Relaxed structures from a DFT study of these cases:
- a 2-atom Co cluster on bare TaC(100)
- a single Co adatom on bare TaC(100)
- a 3-atom Co cluster on bare TaC(100)
- a 4-atom Co cluster on bare TaC(100)
- a 5-atom Co cluster on bare TaC(100)
- a 6-atom Co cluster on bare TaC(100)

They can include metastable forms and reference structures, such as a clean host or a free molecule. Learned potentials proposed many of the starting structures, and made any amorphous part.

A slab (C52CoTa52, net moment 2.2 μB), relaxed in r2SCAN+rVV10 with the first 52 atoms held:
105
Lattice="11.3545 0 0 0 11.3545 0 0 0 25.2" pbc="T T F"
C 0 0 2
Ta 2.184 0.437 2
C 4.367 0.873 2
Ta 6.551 1.31 2
C 8.734 1.747 2
Ta 10.918 2.184 2
C 1.747 2.62 2
Ta 3.93 3.057 2
C 6.114 3.494 2
Ta 8.298 3.93 2
C 10.481 4.367 2
Ta 1.31 4.804 2
C 3.494 5.24 2
Ta 5.677 5.677 2
C 7.861 6.114 2
Ta 10.044 6.551 2
C 0.873 6.987 2
Ta 3.057 7.424 2
C 5.24 7.861 2
Ta 7.424 8.298 2
C 9.608 8.734 2
Ta 0.437 9.171 2
C 2.62 9.608 2
Ta 4.804 10.044 2
C 6.987 10.481 2
Ta 9.171 10.918 2
Ta 0 0 4.227
C 2.184 0.437 4.227
Ta 4.367 0.873 4.227
C 6.551 1.31 4.227
Ta 8.734 1.747 4.227
C 10.918 2.184 4.227
Ta 1.747 2.62 4.227
C 3.93 3.057 4.227
Ta 6.114 3.494 4.227
C 8.298 3.93 4.227
Ta 10.481 4.367 4.227
C 1.31 4.804 4.227
Ta 3.494 5.24 4.227
C 5.677 5.677 4.227
Ta 7.861 6.114 4.227
C 10.044 6.551 4.227
Ta 0.873 6.987 4.227
C 3.057 7.424 4.227
Ta 5.24 7.861 4.227
C 7.424 8.298 4.227
Ta 9.608 8.734 4.227
C 0.437 9.171 4.227
Ta 2.62 9.608 4.227
C 4.804 10.044 4.227
Ta 6.987 10.481 4.227
C 9.171 10.918 4.227
Ta 2.183 0.433 6.401
Ta 6.561 1.32 6.41
Ta 10.899 2.196 6.419
Ta 3.936 3.057 6.399
Ta 1.303 4.802 6.401
Ta 5.689 5.671 6.407
Ta 10.04 6.535 6.411
Ta 3.057 7.427 6.402
Ta 7.426 8.294 6.4
Ta 0.441 9.17 6.401
Ta 4.801 10.043 6.403
Ta 9.17 10.927 6.401
C -0.001 0.002 6.474
C 4.368 0.873 6.473
C 8.733 1.743 6.494
C 1.744 2.618 6.474
C 6.11 3.493 6.486
Ta 8.301 3.928 6.476
C 10.485 4.369 6.494
C 3.496 5.241 6.476
C 7.861 6.118 6.487
C 0.873 6.986 6.475
C 5.242 7.859 6.476
C 9.611 8.733 6.473
C 2.62 9.607 6.473
C 6.986 10.483 6.475
Ta 0.007 0.001 8.546
Ta 4.366 0.865 8.545
Ta 1.751 2.612 8.544
Ta 3.49 5.244 8.545
Ta 0.876 6.995 8.547
Ta 5.236 7.859 8.548
Ta 9.616 8.741 8.542
Ta 2.622 9.608 8.546
Ta 6.981 10.473 8.545
Ta 8.733 1.711 8.608
Ta 6.075 3.485 8.581
C 8.278 3.942 8.627
Ta 10.513 4.379 8.609
Ta 7.856 6.155 8.582
C 2.18 0.434 8.724
C 6.538 1.298 8.71
C 10.937 2.169 8.698
C 3.926 3.055 8.732
C 1.31 4.803 8.731
C 5.672 5.682 8.729
C 10.055 6.566 8.709
C 3.06 7.423 8.725
C 7.425 8.303 8.734
C 0.438 9.168 8.721
C 4.802 10.046 8.723
C 9.171 10.92 8.731
Co 8.472 3.826 10.436

A slab (C52CoTa52, net moment 3 μB), relaxed in r2SCAN+rVV10 with the first 52 atoms held:
105
Lattice="11.3545 0 0 0 11.3545 0 0 0 25.2" pbc="T T F"
C 0 0 2
Ta 2.184 0.437 2
C 4.367 0.873 2
Ta 6.551 1.31 2
C 8.734 1.747 2
Ta 10.918 2.184 2
C 1.747 2.62 2
Ta 3.93 3.057 2
C 6.114 3.494 2
Ta 8.298 3.93 2
C 10.481 4.367 2
Ta 1.31 4.804 2
C 3.494 5.24 2
Ta 5.677 5.677 2
C 7.861 6.114 2
Ta 10.044 6.551 2
C 0.873 6.987 2
Ta 3.057 7.424 2
C 5.24 7.861 2
Ta 7.424 8.298 2
C 9.608 8.734 2
Ta 0.437 9.171 2
C 2.62 9.608 2
Ta 4.804 10.044 2
C 6.987 10.481 2
Ta 9.171 10.918 2
Ta 0 0 4.227
C 2.184 0.437 4.227
Ta 4.367 0.873 4.227
C 6.551 1.31 4.227
Ta 8.734 1.747 4.227
C 10.918 2.184 4.227
Ta 1.747 2.62 4.227
C 3.93 3.057 4.227
Ta 6.114 3.494 4.227
C 8.298 3.93 4.227
Ta 10.481 4.367 4.227
C 1.31 4.804 4.227
Ta 3.494 5.24 4.227
C 5.677 5.677 4.227
Ta 7.861 6.114 4.227
C 10.044 6.551 4.227
Ta 0.873 6.987 4.227
C 3.057 7.424 4.227
Ta 5.24 7.861 4.227
C 7.424 8.298 4.227
Ta 9.608 8.734 4.227
C 0.437 9.171 4.227
Ta 2.62 9.608 4.227
C 4.804 10.044 4.227
Ta 6.987 10.481 4.227
C 9.171 10.918 4.227
Ta 6.547 1.309 6.394
Ta 10.933 2.177 6.415
Ta 3.923 3.042 6.415
Ta 8.295 3.935 6.402
Ta 1.31 4.8 6.394
Ta 5.681 5.678 6.401
Ta 10.039 6.549 6.402
Ta 3.056 7.428 6.394
Ta 7.426 8.293 6.401
Ta 0.446 9.189 6.417
Ta 4.787 10.053 6.417
Ta 9.175 10.919 6.394
C 11.348 0.001 6.492
Ta 2.183 0.434 6.479
C 4.373 0.875 6.492
C 8.737 1.75 6.476
C 1.747 2.626 6.492
C 6.112 3.493 6.476
C 10.481 4.366 6.476
C 3.495 5.238 6.476
C 7.86 6.114 6.472
C 0.87 6.991 6.476
C 5.24 7.863 6.476
C 9.61 8.735 6.476
C 2.621 9.601 6.492
C 6.984 10.478 6.476
Ta 8.73 1.754 8.544
Ta 6.113 3.501 8.548
Ta 10.474 4.366 8.548
Ta 3.5 5.245 8.544
Ta 7.86 6.114 8.547
Ta 0.866 6.983 8.543
Ta 5.247 7.862 8.547
Ta 9.609 8.728 8.548
Ta 6.992 10.474 8.543
C 2.183 0.44 8.591
Ta 4.401 0.879 8.599
Ta 1.741 2.655 8.596
Ta 2.626 9.572 8.601
Ta 11.32 11.35 8.599
C 6.552 1.31 8.726
C 10.909 2.192 8.722
C 3.938 3.066 8.721
C 8.3 3.931 8.724
C 1.31 4.806 8.726
C 5.677 5.675 8.723
C 10.044 6.554 8.723
C 3.057 7.423 8.727
C 7.421 8.297 8.723
C 0.428 9.162 8.721
C 4.813 10.036 8.721
C 9.169 10.918 8.726
Co 2.193 0.416 10.415

A slab (C52CoTa52, net moment 1.2 μB), relaxed in RPBE with the first 52 atoms held:
105
Lattice="11.3545 0 0 0 11.3545 0 0 0 25.2" pbc="T T F"
C 0 0 2
Ta 2.184 0.437 2
C 4.367 0.873 2
Ta 6.551 1.31 2
C 8.734 1.747 2
Ta 10.918 2.184 2
C 1.747 2.62 2
Ta 3.93 3.057 2
C 6.114 3.494 2
Ta 8.298 3.93 2
C 10.481 4.367 2
Ta 1.31 4.804 2
C 3.494 5.24 2
Ta 5.677 5.677 2
C 7.861 6.114 2
Ta 10.044 6.551 2
C 0.873 6.987 2
Ta 3.057 7.424 2
C 5.24 7.861 2
Ta 7.424 8.298 2
C 9.608 8.734 2
Ta 0.437 9.171 2
C 2.62 9.608 2
Ta 4.804 10.044 2
C 6.987 10.481 2
Ta 9.171 10.918 2
Ta 0 0 4.227
C 2.184 0.437 4.227
Ta 4.367 0.873 4.227
C 6.551 1.31 4.227
Ta 8.734 1.747 4.227
C 10.918 2.184 4.227
Ta 1.747 2.62 4.227
C 3.93 3.057 4.227
Ta 6.114 3.494 4.227
C 8.298 3.93 4.227
Ta 10.481 4.367 4.227
C 1.31 4.804 4.227
Ta 3.494 5.24 4.227
C 5.677 5.677 4.227
Ta 7.861 6.114 4.227
C 10.044 6.551 4.227
Ta 0.873 6.987 4.227
C 3.057 7.424 4.227
Ta 5.24 7.861 4.227
C 7.424 8.298 4.227
Ta 9.608 8.734 4.227
C 0.437 9.171 4.227
Ta 2.62 9.608 4.227
C 4.804 10.044 4.227
Ta 6.987 10.481 4.227
C 9.171 10.918 4.227
Ta 2.183 0.432 6.434
Ta 6.561 1.32 6.448
Ta 3.933 3.057 6.432
Ta 1.308 4.803 6.429
Ta 5.688 5.673 6.445
Ta 10.041 6.534 6.449
Ta 3.057 7.428 6.436
Ta 7.424 8.296 6.432
Ta 0.441 9.17 6.435
Ta 4.8 10.044 6.436
Ta 9.171 10.921 6.429
C 0 0.001 6.501
C 4.369 0.874 6.502
C 8.735 1.741 6.525
Ta 10.902 2.193 6.452
C 1.745 2.617 6.5
C 6.109 3.493 6.519
Ta 8.301 3.928 6.51
C 10.487 4.368 6.525
C 3.496 5.242 6.501
C 7.86 6.119 6.519
C 0.873 6.987 6.503
C 5.241 7.86 6.503
C 9.61 8.731 6.5
C 2.62 9.608 6.5
C 6.986 10.482 6.502
Ta 4.366 0.867 8.603
Ta 1.753 2.612 8.598
Ta 6.071 3.491 8.646
Ta 3.489 5.247 8.599
Ta 7.85 6.155 8.647
Ta 0.875 6.996 8.605
Ta 5.232 7.862 8.605
Ta 9.615 8.738 8.598
Ta 2.62 9.608 8.604
Ta 6.979 10.474 8.601
Ta 0.008 11.353 8.602
Ta 8.736 1.705 8.674
C 8.283 3.94 8.654
Ta 10.521 4.377 8.675
C 2.18 0.436 8.797
C 6.541 1.304 8.79
C 10.932 2.171 8.778
C 3.928 3.057 8.802
C 1.311 4.803 8.8
C 5.671 5.684 8.796
C 10.05 6.56 8.788
C 3.06 7.424 8.797
C 7.425 8.301 8.802
C 0.436 9.166 8.797
C 4.803 10.047 8.797
C 9.171 10.917 8.8
Co 8.488 3.814 10.415

A slab (C52Co2Ta52, net moment 2.9 μB), relaxed in r2SCAN+rVV10 with the first 52 atoms held:
106
Lattice="11.3545 0 0 0 11.3545 0 0 0 25.2" pbc="T T F"
C 0 0 2
Ta 2.184 0.437 2
C 4.367 0.873 2
Ta 6.551 1.31 2
C 8.734 1.747 2
Ta 10.918 2.184 2
C 1.747 2.62 2
Ta 3.93 3.057 2
C 6.114 3.494 2
Ta 8.298 3.93 2
C 10.481 4.367 2
Ta 1.31 4.804 2
C 3.494 5.24 2
Ta 5.677 5.677 2
C 7.861 6.114 2
Ta 10.044 6.551 2
C 0.873 6.987 2
Ta 3.057 7.424 2
C 5.24 7.861 2
Ta 7.424 8.298 2
C 9.608 8.734 2
Ta 0.437 9.171 2
C 2.62 9.608 2
Ta 4.804 10.044 2
C 6.987 10.481 2
Ta 9.171 10.918 2
Ta 0 0 4.227
C 2.184 0.437 4.227
Ta 4.367 0.873 4.227
C 6.551 1.31 4.227
Ta 8.734 1.747 4.227
C 10.918 2.184 4.227
Ta 1.747 2.62 4.227
C 3.93 3.057 4.227
Ta 6.114 3.494 4.227
C 8.298 3.93 4.227
Ta 10.481 4.367 4.227
C 1.31 4.804 4.227
Ta 3.494 5.24 4.227
C 5.677 5.677 4.227
Ta 7.861 6.114 4.227
C 10.044 6.551 4.227
Ta 0.873 6.987 4.227
C 3.057 7.424 4.227
Ta 5.24 7.861 4.227
C 7.424 8.298 4.227
Ta 9.608 8.734 4.227
C 0.437 9.171 4.227
Ta 2.62 9.608 4.227
C 4.804 10.044 4.227
Ta 6.987 10.481 4.227
C 9.171 10.918 4.227
Ta 2.185 0.441 6.392
Ta 6.545 1.306 6.395
Ta 10.923 2.203 6.401
Ta 3.919 3.059 6.401
Ta 8.31 3.942 6.402
Ta 5.677 5.677 6.386
Ta 3.042 7.413 6.403
Ta 7.437 8.296 6.4
Ta 0.432 9.15 6.402
Ta 4.811 10.049 6.395
Ta 9.17 10.913 6.391
C 0 0 6.472
C 4.366 0.875 6.473
C 8.733 1.748 6.473
C 1.746 2.619 6.488
C 6.112 3.493 6.475
C 10.475 4.36 6.492
Ta 1.289 4.82 6.504
C 3.495 5.239 6.49
C 7.859 6.116 6.488
Ta 10.068 6.537 6.504
C 0.88 6.995 6.491
C 5.242 7.862 6.475
C 9.609 8.736 6.49
C 2.623 9.607 6.472
C 6.989 10.479 6.473
Ta 0.001 0 8.538
Ta 4.376 0.877 8.545
Ta 8.721 1.724 8.54
Ta 6.117 3.483 8.542
Ta 5.237 7.871 8.542
Ta 2.635 9.632 8.54
Ta 6.979 10.476 8.545
Ta 1.764 2.577 8.576
Ta 10.431 4.296 8.648
Ta 3.537 5.239 8.577
Ta 7.812 6.116 8.573
Ta 9.594 8.773 8.579
C 2.184 0.429 8.73
C 6.547 1.31 8.719
C 10.906 2.168 8.716
C 3.932 3.049 8.731
C 8.283 3.916 8.716
C 1.349 4.771 8.65
C 5.675 5.677 8.739
C 10.002 6.578 8.65
Ta 0.923 7.058 8.659
C 3.071 7.438 8.712
C 7.422 8.304 8.731
C 0.449 9.186 8.712
C 4.809 10.043 8.719
C 9.171 10.923 8.728
Co 0.96 5.061 10.405
Co 10.415 6.323 10.405

A slab (C52Co2Ta52, net moment 2.4 μB), relaxed in RPBE with the first 52 atoms held:
106
Lattice="11.3545 0 0 0 11.3545 0 0 0 25.2" pbc="T T F"
C 0 0 2
Ta 2.184 0.437 2
C 4.367 0.873 2
Ta 6.551 1.31 2
C 8.734 1.747 2
Ta 10.918 2.184 2
C 1.747 2.62 2
Ta 3.93 3.057 2
C 6.114 3.494 2
Ta 8.298 3.93 2
C 10.481 4.367 2
Ta 1.31 4.804 2
C 3.494 5.24 2
Ta 5.677 5.677 2
C 7.861 6.114 2
Ta 10.044 6.551 2
C 0.873 6.987 2
Ta 3.057 7.424 2
C 5.24 7.861 2
Ta 7.424 8.298 2
C 9.608 8.734 2
Ta 0.437 9.171 2
C 2.62 9.608 2
Ta 4.804 10.044 2
C 6.987 10.481 2
Ta 9.171 10.918 2
Ta 0 0 4.227
C 2.184 0.437 4.227
Ta 4.367 0.873 4.227
C 6.551 1.31 4.227
Ta 8.734 1.747 4.227
C 10.918 2.184 4.227
Ta 1.747 2.62 4.227
C 3.93 3.057 4.227
Ta 6.114 3.494 4.227
C 8.298 3.93 4.227
Ta 10.481 4.367 4.227
C 1.31 4.804 4.227
Ta 3.494 5.24 4.227
C 5.677 5.677 4.227
Ta 7.861 6.114 4.227
C 10.044 6.551 4.227
Ta 0.873 6.987 4.227
C 3.057 7.424 4.227
Ta 5.24 7.861 4.227
C 7.424 8.298 4.227
Ta 9.608 8.734 4.227
C 0.437 9.171 4.227
Ta 2.62 9.608 4.227
C 4.804 10.044 4.227
Ta 6.987 10.481 4.227
C 9.171 10.918 4.227
Ta 2.186 0.441 6.426
Ta 6.545 1.306 6.43
Ta 10.923 2.198 6.433
Ta 3.921 3.057 6.438
Ta 8.305 3.94 6.433
Ta 5.677 5.677 6.421
Ta 3.048 7.415 6.433
Ta 7.433 8.297 6.437
Ta 0.432 9.156 6.433
Ta 4.81 10.048 6.43
Ta 9.169 10.914 6.426
C 0 0 6.5
C 4.366 0.874 6.5
C 8.732 1.747 6.501
C 1.747 2.619 6.514
C 6.112 3.492 6.502
C 10.475 4.361 6.525
Ta 1.294 4.815 6.537
C 3.495 5.239 6.515
C 7.859 6.116 6.514
Ta 10.061 6.54 6.537
C 0.879 6.994 6.524
C 5.242 7.862 6.502
C 9.608 8.736 6.515
C 2.623 9.608 6.501
C 6.988 10.48 6.5
Ta 0 0 8.594
Ta 4.375 0.876 8.602
Ta 8.721 1.728 8.598
Ta 1.765 2.579 8.631
Ta 6.116 3.484 8.599
Ta 3.54 5.235 8.631
Ta 7.814 6.12 8.63
Ta 5.239 7.871 8.598
Ta 9.59 8.776 8.633
Ta 2.633 9.627 8.598
Ta 6.979 10.479 8.602
Ta 10.434 4.301 8.717
C 1.341 4.78 8.702
C 10.013 6.574 8.703
Ta 0.92 7.053 8.72
C 2.183 0.428 8.801
C 6.546 1.311 8.792
C 10.908 2.169 8.787
C 3.931 3.05 8.804
C 8.283 3.918 8.786
C 5.677 5.677 8.809
C 3.071 7.436 8.785
C 7.424 8.304 8.804
C 0.447 9.185 8.785
C 4.808 10.043 8.792
C 9.171 10.926 8.8
Co 0.96 5.045 10.474
Co 10.401 6.317 10.472

A slab (C52Co3Ta52, net moment 4.2 μB), relaxed in r2SCAN+rVV10 with the first 52 atoms held:
107
Lattice="11.3545 0 0 0 11.3545 0 0 0 25.2" pbc="T T F"
C 0 0 2
Ta 2.184 0.437 2
C 4.367 0.873 2
Ta 6.551 1.31 2
C 8.734 1.747 2
Ta 10.918 2.184 2
C 1.747 2.62 2
Ta 3.93 3.057 2
C 6.114 3.494 2
Ta 8.298 3.93 2
C 10.481 4.367 2
Ta 1.31 4.804 2
C 3.494 5.24 2
Ta 5.677 5.677 2
C 7.861 6.114 2
Ta 10.044 6.551 2
C 0.873 6.987 2
Ta 3.057 7.424 2
C 5.24 7.861 2
Ta 7.424 8.298 2
C 9.608 8.734 2
Ta 0.437 9.171 2
C 2.62 9.608 2
Ta 4.804 10.044 2
C 6.987 10.481 2
Ta 9.171 10.918 2
Ta 0 0 4.227
C 2.184 0.437 4.227
Ta 4.367 0.873 4.227
C 6.551 1.31 4.227
Ta 8.734 1.747 4.227
C 10.918 2.184 4.227
Ta 1.747 2.62 4.227
C 3.93 3.057 4.227
Ta 6.114 3.494 4.227
C 8.298 3.93 4.227
Ta 10.481 4.367 4.227
C 1.31 4.804 4.227
Ta 3.494 5.24 4.227
C 5.677 5.677 4.227
Ta 7.861 6.114 4.227
C 10.044 6.551 4.227
Ta 0.873 6.987 4.227
C 3.057 7.424 4.227
Ta 5.24 7.861 4.227
C 7.424 8.298 4.227
Ta 9.608 8.734 4.227
C 0.437 9.171 4.227
Ta 2.62 9.608 4.227
C 4.804 10.044 4.227
Ta 6.987 10.481 4.227
C 9.171 10.918 4.227
Ta 6.551 1.312 6.383
Ta 3.918 3.044 6.397
Ta 8.309 3.936 6.395
Ta 1.308 4.792 6.399
Ta 5.682 5.676 6.391
Ta 10.052 6.551 6.395
Ta 3.047 7.439 6.4
Ta 7.422 8.293 6.391
Ta 4.782 10.047 6.397
Ta 9.184 10.921 6.395
C 11.343 -0.001 6.474
Ta 2.164 0.433 6.506
C 4.37 0.873 6.486
C 8.733 1.75 6.476
Ta 10.944 2.173 6.477
C 1.755 2.624 6.495
C 6.116 3.495 6.471
C 10.486 4.37 6.494
C 3.496 5.241 6.471
C 7.864 6.113 6.472
C 0.875 6.986 6.49
C 5.237 7.861 6.472
C 9.604 8.733 6.477
Ta 0.456 9.194 6.478
C 2.625 9.606 6.494
C 6.985 10.48 6.469
Ta 8.673 1.762 8.549
Ta 6.109 3.507 8.538
Ta 3.509 5.258 8.539
Ta 7.857 6.102 8.544
Ta 5.26 7.854 8.542
Ta 9.556 8.698 8.55
Ta 6.986 10.475 8.534
C 2.251 0.449 8.611
Ta 4.429 0.884 8.573
Ta 10.469 4.393 8.576
Ta 0.876 6.961 8.569
Ta 11.237 11.334 8.649
C 6.553 1.311 8.742
C 10.875 2.199 8.703
Ta 1.801 2.683 8.652
C 3.946 3.068 8.722
C 8.292 3.937 8.723
C 1.321 4.816 8.726
C 5.679 5.675 8.716
C 10.035 6.55 8.733
C 3.07 7.413 8.717
C 7.411 8.296 8.729
C 0.396 9.143 8.705
Ta 2.688 9.57 8.654
C 4.814 10.034 8.72
C 9.141 10.913 8.704
Co 1.882 0.376 10.376
Co 0.122 1.846 10.449
Co 0.819 9.702 10.449

A slab (C52Co3Ta52, net moment 4.9 μB), relaxed in r2SCAN+rVV10 with the first 52 atoms held:
107
Lattice="11.3545 0 0 0 11.3545 0 0 0 25.2" pbc="T T F"
C 0 0 2
Ta 2.184 0.437 2
C 4.367 0.873 2
Ta 6.551 1.31 2
C 8.734 1.747 2
Ta 10.918 2.184 2
C 1.747 2.62 2
Ta 3.93 3.057 2
C 6.114 3.494 2
Ta 8.298 3.93 2
C 10.481 4.367 2
Ta 1.31 4.804 2
C 3.494 5.24 2
Ta 5.677 5.677 2
C 7.861 6.114 2
Ta 10.044 6.551 2
C 0.873 6.987 2
Ta 3.057 7.424 2
C 5.24 7.861 2
Ta 7.424 8.298 2
C 9.608 8.734 2
Ta 0.437 9.171 2
C 2.62 9.608 2
Ta 4.804 10.044 2
C 6.987 10.481 2
Ta 9.171 10.918 2
Ta 0 0 4.227
C 2.184 0.437 4.227
Ta 4.367 0.873 4.227
C 6.551 1.31 4.227
Ta 8.734 1.747 4.227
C 10.918 2.184 4.227
Ta 1.747 2.62 4.227
C 3.93 3.057 4.227
Ta 6.114 3.494 4.227
C 8.298 3.93 4.227
Ta 10.481 4.367 4.227
C 1.31 4.804 4.227
Ta 3.494 5.24 4.227
C 5.677 5.677 4.227
Ta 7.861 6.114 4.227
C 10.044 6.551 4.227
Ta 0.873 6.987 4.227
C 3.057 7.424 4.227
Ta 5.24 7.861 4.227
C 7.424 8.298 4.227
Ta 9.608 8.734 4.227
C 0.437 9.171 4.227
Ta 2.62 9.608 4.227
C 4.804 10.044 4.227
Ta 6.987 10.481 4.227
C 9.171 10.918 4.227
Ta 2.173 0.428 6.396
Ta 6.564 1.3 6.402
Ta 10.915 2.162 6.399
Ta 3.932 3.064 6.391
Ta 8.294 3.931 6.379
Ta 1.314 4.803 6.388
Ta 5.675 5.688 6.397
Ta 10.041 6.564 6.396
Ta 3.052 7.43 6.395
Ta 4.815 10.042 6.392
C 0.004 0.003 6.495
C 4.369 0.877 6.472
C 8.735 1.749 6.493
C 1.747 2.618 6.473
C 6.113 3.497 6.474
C 10.482 4.364 6.472
C 3.494 5.245 6.476
C 7.857 6.113 6.482
C 0.873 6.983 6.483
C 5.235 7.864 6.494
Ta 7.434 8.319 6.491
C 9.608 8.723 6.461
Ta 0.416 9.185 6.49
C 2.622 9.61 6.489
C 6.983 10.487 6.496
Ta 9.175 10.892 6.507
Ta 4.353 0.89 8.54
Ta 1.754 2.639 8.542
Ta 6.104 3.489 8.542
Ta 10.487 4.359 8.537
Ta 3.502 5.241 8.547
Ta 0.038 0.063 8.638
Ta 8.726 1.794 8.583
Ta 7.852 6.068 8.564
Ta 0.897 6.948 8.565
Ta 5.209 7.854 8.577
Ta 9.627 8.626 8.626
Ta 2.648 9.618 8.569
Ta 6.928 10.529 8.638
C 9.162 10.974 8.608
C 2.196 0.451 8.711
C 6.542 1.326 8.733
C 10.927 2.192 8.734
C 3.932 3.062 8.717
C 8.296 3.936 8.734
C 1.31 4.797 8.726
C 5.668 5.676 8.73
C 10.048 6.517 8.685
C 3.055 7.42 8.74
C 7.402 8.263 8.703
C 0.467 9.141 8.703
C 4.793 10.058 8.725
Co 9.231 10.599 10.389
Co 7.814 8.727 10.468
Co 11.263 9.416 10.47

A slab (C52Co3Ta52, net moment 4.5 μB), relaxed in r2SCAN+rVV10 with the first 52 atoms held:
107
Lattice="11.3545 0 0 0 11.3545 0 0 0 25.2" pbc="T T F"
C 0 0 2
Ta 2.184 0.437 2
C 4.367 0.873 2
Ta 6.551 1.31 2
C 8.734 1.747 2
Ta 10.918 2.184 2
C 1.747 2.62 2
Ta 3.93 3.057 2
C 6.114 3.494 2
Ta 8.298 3.93 2
C 10.481 4.367 2
Ta 1.31 4.804 2
C 3.494 5.24 2
Ta 5.677 5.677 2
C 7.861 6.114 2
Ta 10.044 6.551 2
C 0.873 6.987 2
Ta 3.057 7.424 2
C 5.24 7.861 2
Ta 7.424 8.298 2
C 9.608 8.734 2
Ta 0.437 9.171 2
C 2.62 9.608 2
Ta 4.804 10.044 2
C 6.987 10.481 2
Ta 9.171 10.918 2
Ta 0 0 4.227
C 2.184 0.437 4.227
Ta 4.367 0.873 4.227
C 6.551 1.31 4.227
Ta 8.734 1.747 4.227
C 10.918 2.184 4.227
Ta 1.747 2.62 4.227
C 3.93 3.057 4.227
Ta 6.114 3.494 4.227
C 8.298 3.93 4.227
Ta 10.481 4.367 4.227
C 1.31 4.804 4.227
Ta 3.494 5.24 4.227
C 5.677 5.677 4.227
Ta 7.861 6.114 4.227
C 10.044 6.551 4.227
Ta 0.873 6.987 4.227
C 3.057 7.424 4.227
Ta 5.24 7.861 4.227
C 7.424 8.298 4.227
Ta 9.608 8.734 4.227
C 0.437 9.171 4.227
Ta 2.62 9.608 4.227
C 4.804 10.044 4.227
Ta 6.987 10.481 4.227
C 9.171 10.918 4.227
Ta 2.164 0.441 6.395
Ta 6.565 1.314 6.394
Ta 3.931 3.059 6.384
Ta 1.299 4.79 6.396
Ta 5.689 5.683 6.396
Ta 10.043 6.539 6.399
Ta 3.061 7.423 6.39
Ta 7.432 8.297 6.396
Ta 0.427 9.187 6.4
Ta 4.802 10.039 6.392
C 0.005 -0.001 6.493
C 4.365 0.872 6.469
C 8.723 1.746 6.473
Ta 10.899 2.179 6.508
C 1.751 2.62 6.485
C 6.114 3.497 6.476
Ta 8.324 3.92 6.476
C 10.49 4.37 6.494
C 3.496 5.242 6.471
C 7.866 6.117 6.495
C 0.875 6.988 6.471
C 5.244 7.859 6.472
C 9.61 8.732 6.491
C 2.618 9.608 6.472
C 6.984 10.48 6.475
Ta 9.19 10.941 6.478
Ta 4.367 0.867 8.534
Ta 6.052 3.508 8.547
Ta 3.49 5.255 8.538
Ta 0.89 7.006 8.539
Ta 5.237 7.848 8.544
Ta 2.641 9.6 8.541
Ta 6.933 10.444 8.545
Ta 8.619 1.725 8.649
C 10.985 2.195 8.613
Ta 1.811 2.633 8.574
Ta 7.849 6.139 8.577
Ta 9.611 8.709 8.572
C 2.194 0.426 8.718
C 6.523 1.306 8.707
C 3.934 3.058 8.742
C 8.255 3.945 8.701
Ta 10.536 4.428 8.652
C 1.326 4.815 8.72
C 5.673 5.684 8.724
C 10.056 6.563 8.726
C 3.06 7.422 8.716
C 7.415 8.299 8.735
C 0.45 9.159 8.718
C 4.791 10.043 8.729
C 9.128 10.892 8.7
Ta 0.07 11.318 8.652
Co 9.571 0.102 10.449
Co 10.652 2.135 10.388
Co 8.874 3.586 10.449

A slab (C52Co3Ta52, net moment 3.3 μB), relaxed in RPBE with the first 52 atoms held:
107
Lattice="11.3545 0 0 0 11.3545 0 0 0 25.2" pbc="T T F"
C 0 0 2
Ta 2.184 0.437 2
C 4.367 0.873 2
Ta 6.551 1.31 2
C 8.734 1.747 2
Ta 10.918 2.184 2
C 1.747 2.62 2
Ta 3.93 3.057 2
C 6.114 3.494 2
Ta 8.298 3.93 2
C 10.481 4.367 2
Ta 1.31 4.804 2
C 3.494 5.24 2
Ta 5.677 5.677 2
C 7.861 6.114 2
Ta 10.044 6.551 2
C 0.873 6.987 2
Ta 3.057 7.424 2
C 5.24 7.861 2
Ta 7.424 8.298 2
C 9.608 8.734 2
Ta 0.437 9.171 2
C 2.62 9.608 2
Ta 4.804 10.044 2
C 6.987 10.481 2
Ta 9.171 10.918 2
Ta 0 0 4.227
C 2.184 0.437 4.227
Ta 4.367 0.873 4.227
C 6.551 1.31 4.227
Ta 8.734 1.747 4.227
C 10.918 2.184 4.227
Ta 1.747 2.62 4.227
C 3.93 3.057 4.227
Ta 6.114 3.494 4.227
C 8.298 3.93 4.227
Ta 10.481 4.367 4.227
C 1.31 4.804 4.227
Ta 3.494 5.24 4.227
C 5.677 5.677 4.227
Ta 7.861 6.114 4.227
C 10.044 6.551 4.227
Ta 0.873 6.987 4.227
C 3.057 7.424 4.227
Ta 5.24 7.861 4.227
C 7.424 8.298 4.227
Ta 9.608 8.734 4.227
C 0.437 9.171 4.227
Ta 2.62 9.608 4.227
C 4.804 10.044 4.227
Ta 6.987 10.481 4.227
C 9.171 10.918 4.227
Ta 2.171 0.431 6.428
Ta 6.561 1.308 6.426
Ta 10.915 2.17 6.426
Ta 3.932 3.063 6.426
Ta 8.295 3.931 6.419
Ta 1.315 4.805 6.427
Ta 5.672 5.685 6.436
Ta 10.042 6.562 6.426
Ta 3.056 7.427 6.434
Ta 4.815 10.042 6.429
C 0.004 0.006 6.525
C 4.366 0.876 6.499
C 8.735 1.75 6.513
C 1.748 2.62 6.499
C 6.113 3.497 6.498
C 10.482 4.366 6.498
C 3.494 5.242 6.498
C 7.858 6.111 6.507
C 0.875 6.983 6.505
C 5.238 7.862 6.517
Ta 7.431 8.312 6.518
C 9.608 8.724 6.508
Ta 0.422 9.18 6.519
C 2.622 9.609 6.514
C 6.982 10.489 6.525
Ta 9.175 10.899 6.54
Ta 4.354 0.891 8.595
Ta 8.726 1.798 8.627
Ta 1.755 2.639 8.597
Ta 6.102 3.492 8.596
Ta 10.486 4.364 8.592
Ta 3.503 5.237 8.602
Ta 7.851 6.058 8.616
Ta 0.901 6.938 8.614
Ta 5.21 7.845 8.631
Ta 2.65 9.609 8.624
Ta 0.044 0.068 8.705
C 7.405 8.264 8.737
Ta 9.625 8.633 8.717
C 0.464 9.14 8.74
Ta 6.921 10.534 8.702
C 9.164 10.963 8.684
C 2.197 0.449 8.785
C 6.543 1.324 8.795
C 10.926 2.19 8.794
C 3.933 3.06 8.79
C 8.297 3.93 8.809
C 1.311 4.792 8.799
C 5.67 5.675 8.8
C 10.049 6.517 8.774
C 3.054 7.418 8.808
C 4.792 10.055 8.794
Co 7.707 8.778 10.496
Co 11.338 9.508 10.497
Co 9.244 10.525 10.46
